Relaxed structures: amorphous Si45Al40Ti15 oxide

A learned potential made each cell by melting and quenching, and DFT then relaxed it at 0 K.

A cell of the glass, with its volume free (Al14O63Si16Ti5), relaxed in r2SCAN+rVV10:
98
Lattice="10.9138 0 0 0 10.9138 0 0 0 10.9138" pbc="T T T"
O 8.574 0.889 0.419
O 3.091 3.697 0.37
O 2.393 6.325 0.883
O 6.859 7.612 0.895
Ti 7.256 1.82 1.218
Si 10.629 9.62 1.161
O 5.503 2.844 1.344
Al 0.483 6.688 1.279
Al 5.139 7.697 1.309
O 0.754 8.403 1.3
O 8.133 3.579 1.43
O 4.605 9.321 1.381
O 5.863 0.406 1.495
O 0.413 0.097 1.668
Al 2.572 4.713 1.663
Al 8.283 7.857 1.947
O 9.221 9.316 1.934
O 9.723 6.721 1.971
O 0.99 4.925 2.447
Si 5.384 10.16 2.555
O 4.915 6.798 2.728
O 10.804 2.445 2.803
O 3.834 4.371 2.822
O 7.119 2.013 3.038
Si 0.449 0.908 3.056
Al 5.402 2.8 3.113
O 6.567 9.334 3.213
Al 7.979 3.666 3.297
O 6.273 4.426 3.337
Si 4.954 5.376 3.414
O 2.003 1.091 3.538
Si 0.14 3.905 3.457
O 9.588 4.684 3.565
O 7.93 7.174 3.649
O 4.245 10.516 3.605
Al 9.572 6.505 3.721
O 10.465 0.12 4.11
Si 3.391 0.771 4.322
O 4.36 2.055 4.26
O 10.727 7.717 4.401
Al 7.175 8.5 4.628
Al 10.12 9.504 4.825
O 0.821 3.769 4.888
O 7.939 3.313 4.999
O 4.621 5.589 4.97
O 2.938 7.721 5.178
O 8.55 9.179 5.364
Al 1.229 7.779 5.518
Si 4.304 7.025 5.616
O 5.696 7.953 5.598
O 3.004 0.137 5.775
O 0.758 9.534 5.878
O 9.36 5.097 6.267
Al 1.319 3.108 6.404
Si 8.427 3.712 6.429
O 0.886 6.392 6.495
Si 1.605 10.834 6.594
O 0.993 1.413 6.692
O 2.88 3.827 6.796
O 9.209 2.566 7.23
Si 10.661 5.513 7.165
O 4.354 6.579 7.202
O 6.684 9.786 7.238
O 7.149 4.018 7.451
Ti 5.681 8.328 7.624
O 0.385 4.038 7.702
O 6.408 1.406 7.822
Ti 3.841 4.852 7.802
O 4.122 9.044 8.142
O 1.791 10.169 8.056
Si 6.467 2.899 8.412
O 10.023 6.331 8.401
Si 6.976 10.89 8.37
Al 10.188 2.859 8.612
O 4.979 3.595 8.635
O 8.513 0.041 8.809
O 6.577 7.35 8.759
Si 2.779 9.339 9.011
O 3.011 5.431 9.287
O 10.537 1.511 9.59
O 2.225 7.899 9.55
O 9.415 4.052 9.704
O 6.111 10.37 9.676
Si 9.787 5.667 9.837
O 7.085 2.768 9.938
Si 9.507 0.376 10.058
O 4.543 1.605 10.249
Al 6.585 6.611 10.324
Si 3.011 6.706 10.307
O 3.148 10.219 10.294
O 8.325 6.014 10.467
O 10.252 9.923 10.506
Ti 4.72 3.386 10.708
Al 7.804 4.238 10.732
O 6.099 4.945 10.705
O 0.15 5.871 10.717
O 4.575 7.095 10.665
Ti 4.771 10.851 10.767

A cell of the glass, with its volume free (Al14O65Si16Ti6), relaxed in r2SCAN+rVV10:
101
Lattice="10.9288 0 0 0 10.9288 0 0 0 10.9288" pbc="T T T"
O 3.305 0.206 0.242
O 6.038 1.352 0.237
O 9.354 9.465 0.315
O 8.222 6.729 0.41
O 1.489 2.101 0.451
O 0.649 6.661 0.498
O 9.716 1.468 0.568
O 3.668 4.783 1.02
Si 2.591 1.216 1.23
O 0.741 9.073 1.685
Ti 6.023 1.59 1.936
O 3.733 8.948 1.892
O 3.801 2.083 1.982
Al 8.215 7.178 2.039
Al 9.912 9.214 1.972
Si 9.411 1.32 2.109
Si 0.451 6.44 2.057
Al 4.048 3.808 2.345
O 7.822 1.454 2.395
O 0.344 4.857 2.422
O 1.895 0.344 2.475
O 8.769 4.162 2.531
O 10.008 7.267 2.462
O 5.819 3.447 2.582
O 8.199 8.889 2.564
Ti 2.093 9.144 2.741
O 5.741 10.765 2.703
O 6.982 6.235 2.805
O 10.056 10.872 2.791
O 1.804 6.99 2.9
O 10.467 2.281 3.002
Si 4.694 9.525 3.065
Si 10.228 3.917 3.236
Ti 7.19 4.591 3.295
O 3.37 4.684 3.649
Al 7.143 9.764 3.624
Al 0.646 0.537 3.737
O 5.782 8.681 3.921
Si 2.698 6.069 4.077
O 3.526 9.809 4.172
O 0.947 9.715 4.41
O 3.753 7.118 4.631
O 10.202 4.205 4.777
O 7.876 10.697 4.829
O 1.457 5.729 5.048
O 1.276 1.392 5.104
O 7.643 4.837 5.051
O 7.059 2.289 5.333
Al 4.002 8.618 5.468
Si 7.702 0.914 5.927
Al 9.307 5.029 6
Si 1.009 9.161 5.965
O 10.912 7.967 6.139
O 4.057 1.191 6.325
Al 7.072 3.739 6.287
Ti 2.346 1.902 6.422
O 8.802 6.626 6.55
O 2.471 8.598 6.457
O 4.937 9.576 6.539
O 2.099 3.644 6.569
Si 1.553 5.163 6.559
O 8.995 1.227 6.827
Si 5.024 0.129 7.071
O 6.594 0.497 7.068
O 10.884 5.181 7.109
O 0.657 10.297 7.07
O 8.642 3.857 7.303
O 5.859 4.401 7.292
O 2.559 6.048 7.369
Ti 9.974 7.379 7.608
O 1.948 1.327 8.139
Al 2.627 7.628 8.104
Al 8.616 2.138 8.272
O 9.369 8.912 8.424
Si 1.354 10.79 8.443
O 4.33 7.796 8.473
Al 10.157 4.482 8.65
O 4.865 0.335 8.748
O 6.81 2.58 8.815
Si 6.065 4.087 8.845
O 0.888 7.37 8.836
O 2.466 9.707 8.96
O 9.327 6.053 9.072
O 6.98 7.486 9.122
O 10.018 2.762 9.175
O 8.111 0.555 9.324
Al 6.398 0.978 9.476
O 0.163 0.194 9.554
O 4.652 4.216 9.615
Si 5.448 7.81 9.622
O 0.634 4.727 9.658
O 7.167 4.897 9.705
Ti 9.385 10.17 9.67
Si 7.896 6.339 9.844
Al 3.927 10.201 9.898
Si 1.167 6.193 9.977
O 2.788 6.23 9.991
O 5.324 9.252 10.349
Al 0.074 1.877 10.402
Si 4.076 5.424 10.573
O 5.181 6.602 10.704

A cell of the glass, with its volume free (Al14O63Si16Ti5), relaxed in r2SCAN+rVV10:
98
Lattice="11.0341 0 0 0 11.0341 0 0 0 11.0341" pbc="T T T"
Al 7.006 8.108 0.001
Si 3.257 0.175 0.265
Si 0.215 4.743 0.417
O 1.542 3.838 0.526
Si 1.178 7.632 0.453
Al 6.17 10.982 0.512
O 4.553 6.968 0.608
O 9.921 10.563 0.681
O 4.655 0.67 0.864
O 0.513 6.272 0.929
O 8.621 1.865 1.1
O 2.092 0.014 1.346
O 10.034 4.164 1.316
O 1.649 8.458 1.735
Al 8.863 0.289 1.813
O 6.687 7.77 1.79
O 7.248 10.521 1.892
Si 5.374 6.697 1.971
O 5.966 5.289 2.433
Si 1.708 9.917 2.43
Ti 9.31 3.098 2.636
O 3.463 2.702 2.707
O 0.781 1.974 2.85
O 7.589 3.388 2.909
O 0.267 10.374 2.972
Al 7.149 9.066 3.083
O 4.45 7.2 3.217
O 9.48 1.107 3.283
Si 2.012 2.911 3.359
O 2.798 9.978 3.585
Si 0.002 0.771 3.662
Si 6.602 4.409 3.697
O 8.74 9.329 3.742
O 1.425 4.348 3.778
O 5.451 9.493 3.961
O 10 3.823 4.167
Al 4.242 2.459 4.302
O 6.791 7.663 4.447
O 5.453 3.613 4.481
Si 5.199 7.89 4.45
Al 4.096 10.451 4.517
O 7.488 5.204 4.75
O 2.523 2.35 4.887
Si 0.265 4.42 4.978
Si 9.558 9.013 5.11
O 0.371 0.757 5.187
O 4.635 0.944 5.198
O 0.112 8.811 5.162
O 0.321 5.903 5.483
Al 7.694 6.644 5.627
O 9.186 7.539 5.78
O 4.379 7.563 5.786
Al 1.307 1.838 6.151
Al 0.187 7.41 6.232
O 3.676 9.917 6.214
O 9.183 10.17 6.218
O 0.543 3.406 6.262
Si 3.454 8.398 6.81
Al 4.114 0.49 6.913
O 1.905 7.932 6.872
O 6.856 6.853 7.105
O 2.572 1.205 7.284
O 9.785 4.696 7.591
Ti 9.433 0.136 7.659
O 7.797 0.898 7.716
O 10.986 1.257 7.712
O 5.273 0.07 8.114
O 10.926 7.354 8.089
O 5.819 2.527 8.444
Ti 10.568 3.31 8.375
O 3.747 8.321 8.395
Si 6.451 1.052 8.595
Si 6.821 6.347 8.609
Al 1.517 0.981 8.726
O 5.825 5.087 8.699
Al 9.903 6.001 8.748
O 1.394 10.158 8.698
Ti 1.437 8.412 8.774
O 1.298 2.832 9.018
O 9.596 10.103 9.103
O 8.284 6.238 9.274
O 9.299 2.565 9.411
Si 5.579 3.738 9.548
O 6.127 7.443 9.639
O 10.815 4.934 9.866
O 4.064 3.68 10.064
O 6.966 0.866 10.19
O 2.631 1.222 10.202
Ti 4.329 8.242 10.247
Al 2.486 3.084 10.315
O 2.279 7.448 10.269
O 0.167 8.548 10.519
Al 8.041 2.431 10.619
O 6.745 3.568 10.649
Si 9.795 9.459 10.587
O 3.392 9.739 10.621
O 8.649 8.426 10.947
O 5.818 9.4 10.902

A cell of the glass, with its volume free (Al14O63Si16Ti5), relaxed in r2SCAN+rVV10:
98
Lattice="10.8957 0 0 0 10.8957 0 0 0 10.8957" pbc="T T T"
Si 9.842 4.539 0.174
Si 2.948 7.075 0.165
O 2.984 2.467 0.296
O 4.458 7.706 0.342
O 5.472 1.067 0.359
O 0.961 1.047 0.647
O 8.437 4.021 0.677
O 5.37 3.851 0.999
O 0.236 3.955 0.99
O 6.657 6.501 1.103
Ti 4.27 2.354 1.427
O 1.968 7.276 1.43
Ti 1.359 2.654 1.457
Al 7.091 3.726 1.676
Si 6.329 0.662 1.766
O 7.051 10.177 1.954
Al 0.375 0.154 2.108
O 7.052 2.05 2.153
O 9.867 10.16 2.22
O 2.921 2.84 2.649
O 1.883 10.376 2.583
O 4.886 0.798 2.686
Al 7.151 6.636 2.738
O 0.394 1.832 2.88
Si 1.595 6.853 2.929
O 8.588 7.658 2.906
Al 8.442 9.508 2.885
O 7.321 4.806 3.111
O 0.103 6.353 3.219
O 2.66 5.715 3.391
O 6.116 7.262 3.927
O 1.876 8.074 3.94
Si 2.166 9.663 3.984
O 9.54 3.715 4.087
Al 9.714 7.011 4.131
O 3.781 9.844 4.237
Si 4.567 0.342 4.29
Al 10.713 2.504 4.4
Al 3.037 2.891 4.386
Si 8.15 4.357 4.522
O 8.21 9.7 4.578
O 4.051 4.209 4.833
O 3.615 1.419 4.95
Si 3.275 5.623 4.889
O 6.028 0.565 5.007
O 1.397 3.149 5.05
O 8.539 5.901 5.05
O 1.154 10.165 5.131
O 7.265 3.366 5.437
O 4.063 6.916 5.387
Si 5.514 7.604 5.351
O 10.101 1.359 5.497
O 10.023 7.865 5.69
O 5.625 9.107 5.835
Al 7.104 10.039 5.814
O 2.032 5.475 5.975
Al 6.589 1.899 6.075
Al 0.36 9.1 6.236
Si 1.623 4.005 6.479
O 6.376 6.823 6.612
Ti 8.336 7.245 6.647
O 7.809 0.682 6.669
Si 9.444 0.856 6.827
O 2.854 3.267 7.245
O 0.207 3.847 7.195
O 5.309 2.007 7.326
O 5.138 4.656 7.272
O 1.558 8.45 7.284
O 7.802 8.935 7.267
O 10.185 10.299 7.264
Si 4.415 3.338 7.694
Al 5.237 6.233 7.902
O 8.817 6.186 7.919
O 3.698 6.96 8.034
O 9.588 1.898 8.06
Si 2.182 7.409 8.32
Si 10.694 2.99 8.521
O 1.066 6.156 8.466
O 5.987 10.645 8.801
O 10.178 8.22 8.908
Al 7.306 9.501 8.924
Si 10.158 9.84 8.954
Ti 10.296 6.45 9.092
O 1.058 2.312 9.182
Ti 4.948 1.031 9.325
O 4.567 3.18 9.336
O 3.302 0.49 9.374
O 10.013 4.12 9.475
O 8.736 10.314 9.493
O 0.604 10.41 9.511
O 5.632 5.866 9.677
O 6.747 8.167 9.845
Al 1.629 0.83 9.871
O 2.216 7.909 9.881
Al 4.583 4.587 10.43
Si 5.916 7.166 10.747
O 3.16 5.476 10.803
O 9.989 6.143 10.874

A cell of the glass, with its volume free (Al14O63Si16Ti5), relaxed in r2SCAN+rVV10:
98
Lattice="10.8057 0 0 0 10.8057 0 0 0 10.8057" pbc="T T T"
O 9.327 8.413 0.166
O 4.559 6.649 0.439
Si 8.01 5.551 0.561
O 3.624 9.038 0.699
O 7.122 6.793 0.823
Al 5.827 7.902 0.819
O 4.518 3.96 0.981
Si 9.659 9.729 1.05
O 1.828 7.264 1.239
O 0.623 4.977 1.402
O 6.55 1.802 1.528
O 8.365 10.573 1.521
O 2.021 0.083 1.673
O 8.671 4.982 1.902
Si 3.174 9.686 2.084
Si 1.687 6.015 2.201
O 10.556 9.308 2.306
Si 7.6 0.93 2.382
O 5.912 8.541 2.446
Al 3.843 3.783 2.591
O 0.264 1.805 2.703
Al 10.162 5.152 2.672
O 2.81 2.419 2.76
O 2.897 5.262 2.844
O 4.334 10.562 2.798
Si 1.78 1.268 2.899
O 8.551 2.049 3.037
O 0.448 6.566 3.248
O 2.499 8.737 3.173
Al 0.798 8.393 3.324
Si 5.658 9.805 3.362
O 6.822 0.103 3.534
Si 9.947 2.302 3.76
O 4.95 3.6 3.894
O 10.18 3.986 4.016
O 1.842 0.405 4.26
O 5.408 9.354 4.944
O 0.786 8.879 5.047
O 9.987 1.67 5.185
O 6.602 6.257 5.233
Si 4.638 3.054 5.347
O 4.375 1.445 5.502
Si 1.614 10.261 5.549
Al 10.072 4.428 5.832
Ti 5.669 7.627 5.895
O 3.257 3.695 5.951
O 10.279 6.168 6.014
O 5.992 3.447 6.216
Al 7.02 4.932 6.246
O 9.24 8.97 6.22
Ti 5.098 0.001 6.277
O 8.446 3.866 6.254
O 3.059 10.003 6.325
O 4.097 7.116 6.534
Ti 10.605 7.873 6.548
O 6.597 0.801 6.612
O 0.548 3.374 6.554
O 0.737 0.141 6.684
Al 10.553 1.571 6.845
Al 7.433 2.347 7.022
Si 2.097 3.829 7.058
O 6.621 8.363 7.201
O 1.503 8.158 7.403
O 1.99 5.346 7.522
O 8.91 1.518 7.585
Al 2.742 6.853 7.597
Al 8.201 8.909 7.621
O 7.006 5.53 7.903
Ti 2.92 9.456 8.2
O 4.869 10.143 8.154
O 2.354 2.805 8.29
O 9.444 7.87 8.38
O 6.755 2.971 8.603
O 0.136 1.483 8.745
O 7.835 10.218 8.805
Si 6.467 4.523 8.995
O 3.292 7.799 9.044
Al 9.28 0.834 9.221
O 4.904 4.808 9.305
Si 6.165 10.179 9.292
Si 1.135 2.623 9.378
O 0.311 3.977 9.532
O 2.14 10.296 9.483
O 0.581 6.948 9.831
O 5.922 0.824 9.935
Si 9.834 7.345 9.869
O 9.171 5.912 10.273
O 6.05 8.937 10.252
O 8.493 1.805 10.423
Al 0.876 5.317 10.411
O 2.643 5.437 10.411
O 7.133 4.389 10.54
Ti 6.833 2.236 10.598
O 1.687 2.021 10.747
Si 4.199 5.107 10.738
O 10.417 10.689 10.716
Al 1.343 0.344 10.785
Al 3.026 7.512 10.791

A cell of the glass, with its volume free (Al14O63Si15Ti6), relaxed in r2SCAN+rVV10:
98
Lattice="10.8587 0 0 0 10.8587 0 0 0 10.8587" pbc="T T T"
O 4.195 0.831 0.143
O 4.295 4.584 0.148
O 0.522 9.105 0.056
Ti 7.982 4.032 0.24
O 9.778 4.63 0.286
O 5.512 7.143 0.256
Si 0.216 10.614 0.547
O 1.672 0.49 0.636
O 6.718 0.555 0.811
Ti 3.8 7.77 0.966
Al 9.88 6.241 1.09
Si 3.143 0.201 1.202
O 6.311 3.208 1.367
O 8.174 6.515 1.368
O 3.55 9.494 1.364
Si 4.91 4.177 1.581
Al 6.541 6.887 1.747
Si 6.866 1.664 1.962
O 10.536 10.346 2.07
O 2.95 6.781 2.193
O 8.432 1.865 2.278
O 0.22 6.397 2.292
O 3.763 3.449 2.433
O 5.471 5.5 2.397
O 3.294 0.868 2.652
O 5.591 7.969 2.889
Si 1.529 6.911 3.043
O 6.006 1.289 3.24
O 1.407 8.533 3.251
Si 3.167 2.284 3.404
Si 0.193 9.613 3.448
O 8.563 4.107 3.7
Al 8.833 2.433 3.85
O 1.678 2.53 3.927
O 9.815 8.669 4.007
Al 5.382 6.488 4.133
O 7.081 6.205 4.34
Al 5.53 9.192 4.29
O 1.823 6.048 4.36
O 0.689 10.75 4.445
O 6.078 3.786 4.574
O 7.099 9.781 4.626
O 4.108 2.324 4.738
Si 7.469 4.702 4.72
Al 5.935 1.985 4.849
Al 0.885 1.474 5.06
O 10.038 2.049 5.118
O 4.433 10.321 5.11
O 7.694 1.762 5.218
O 9.716 6.15 5.271
O 5.095 7.816 5.344
Si 9.745 7.755 5.342
O 4.632 5.585 5.563
Al 4.496 3.824 5.723
Al 1.925 5.412 5.925
Si 7.832 9.64 6.042
O 0.262 7.988 6.143
O 9.129 10.628 6.118
Si 8.953 1.355 6.219
O 8.467 8.164 6.242
O 7.948 4.422 6.268
O 2.917 4.076 6.503
O 2.211 9.583 6.479
Si 3.744 10.057 6.535
O 0.549 4.465 6.587
O 5.472 2.638 6.703
Ti 9.604 5.042 6.721
O 1.325 1.765 6.761
O 2.569 6.918 6.818
Ti 4.578 6.935 6.978
Si 1.541 8.228 7.021
O 6.869 10.017 7.273
O 3.892 0.465 7.521
O 4.368 8.837 7.495
O 9.079 1.861 7.694
Ti 1.54 3.202 7.75
Ti 4.671 1.931 8.148
O 6.154 7.327 8.23
O 9.69 5.54 8.381
Al 5.947 9.074 8.352
O 1.096 8.271 8.546
O 4.44 5.652 8.566
O 3.276 2.963 8.814
O 0.104 3.119 9.059
O 1.701 4.987 9.19
O 5.962 1.463 9.29
Al 9.687 1.89 9.342
Al 3.35 4.624 9.527
Al 10.83 4.937 9.633
Al 5.823 6.208 9.582
O 5.708 9.74 9.908
O 6.989 5.02 10.035
Si 1.079 7.865 10.095
O 8.34 2.629 10.204
O 10.18 0.565 10.36
Si 5.668 0.376 10.467
O 0.042 6.665 10.463
O 2.642 7.522 10.469
